Computed properties of Hf3Mn2Fe (P4/mmm)

The starting structure is a guess, made by putting other elements into a known structure and scaling its cell.

The geometry is from PBEsol (our DFT code, 420 eV cutoff) under symmetry constraints. Single-point runs followed with r2SCAN (VASP) and vdW-DF2 (VASP). Values from the machine-learned potential SevenNet-l3i5 follow a separate relaxation.

Computing times, on virtual CPUs of a shared AMD EPYC server
Method | k-points | One run
PBEsol (our DFT code) | 13×13×4 | 72 s on 1 CPU
vdW-DF2 (VASP) | 13×13×4 | not given
r2SCAN (VASP) | 13×13×4 | not given
SevenNet-l3i5 | n/a | under 1 s on 1 CPU
PBEsol+DMFT (w2dynamics) | 12×12×4 | not given
One run is the wall time to compute the 6-atom cell from scratch, at fixed geometry with those k-points, plus any analysis of its bands, orbitals and charges, which differs between methods. DMFT's k-points and times are for primitive cells, which can have fewer atoms, and one run covers its bands and all the iterations of its loop.

The formation energy's elemental references include antiferromagnetic fcc Mn. vdW-DF2 is the second nonlocal van der Waals functional, made for molecules. The density of states is a broadened average over interpolated bands, and can be 20% or more from the value at the Fermi level itself. Bulk Hf3Mn2Fe was computed with parallel spins. At its relaxed geometry under PBEsol, one antiparallel start ends within 15 meV per magnetic atom, so the true order is left open.

The crystal is tetragonal, P4/mmm (No. 123), with a = 3.113 Å, c = 9.354 Å. Its sites are Mn 2h (1/2, 1/2, 0.167); Fe 1d (1/2, 1/2, 1/2); Hf 1a (0, 0, 0), 2g (0, 0, 0.334).

Property | Method and value
Formation energy (eV/atom) | PBEsol gives −0.210, SevenNet-l3i5 gives −0.244
Spin moment per atom (μB) | PBEsol gives 0.21, r2SCAN gives 0.24, vdW-DF2 gives 0.15
Volume per atom (Å³) | PBEsol gives 15.11, SevenNet-l3i5 gives 15.93
Bulk modulus (GPa) | PBEsol gives 174, SevenNet-l3i5 gives 153
Density of states at E_F (states/eV per atom) | PBEsol gives 0.86, r2SCAN gives 0.72, vdW-DF2 gives 0.93
Shear modulus (GPa) | PBEsol gives 77, SevenNet-l3i5 gives 14
Debye temperature from elasticity (K) | PBEsol gives 329, SevenNet-l3i5 gives 146
Highest phonon at Γ (cm⁻¹) | PBEsol gives 229, SevenNet-l3i5 gives 250

It has no band gap in PBEsol. The hybrid HSE06 in our DFT code has no result, as its electronic state failed the program's own checks. Dynamical mean-field theory (PBEsol+DMFT in w2dynamics; U = 6.6 eV and J = 0.82 eV on Fe d; U = 6 eV and J = 0.76 eV on Mn d) describes the paramagnet at 600 K. Such results depend on U and J. The paramagnet is a Fermi liquid. It has a mass enhancement of 1.5 and no large unscreened d moment.

At 0 K, PBEsol finds no imaginary vibration at the zone centre.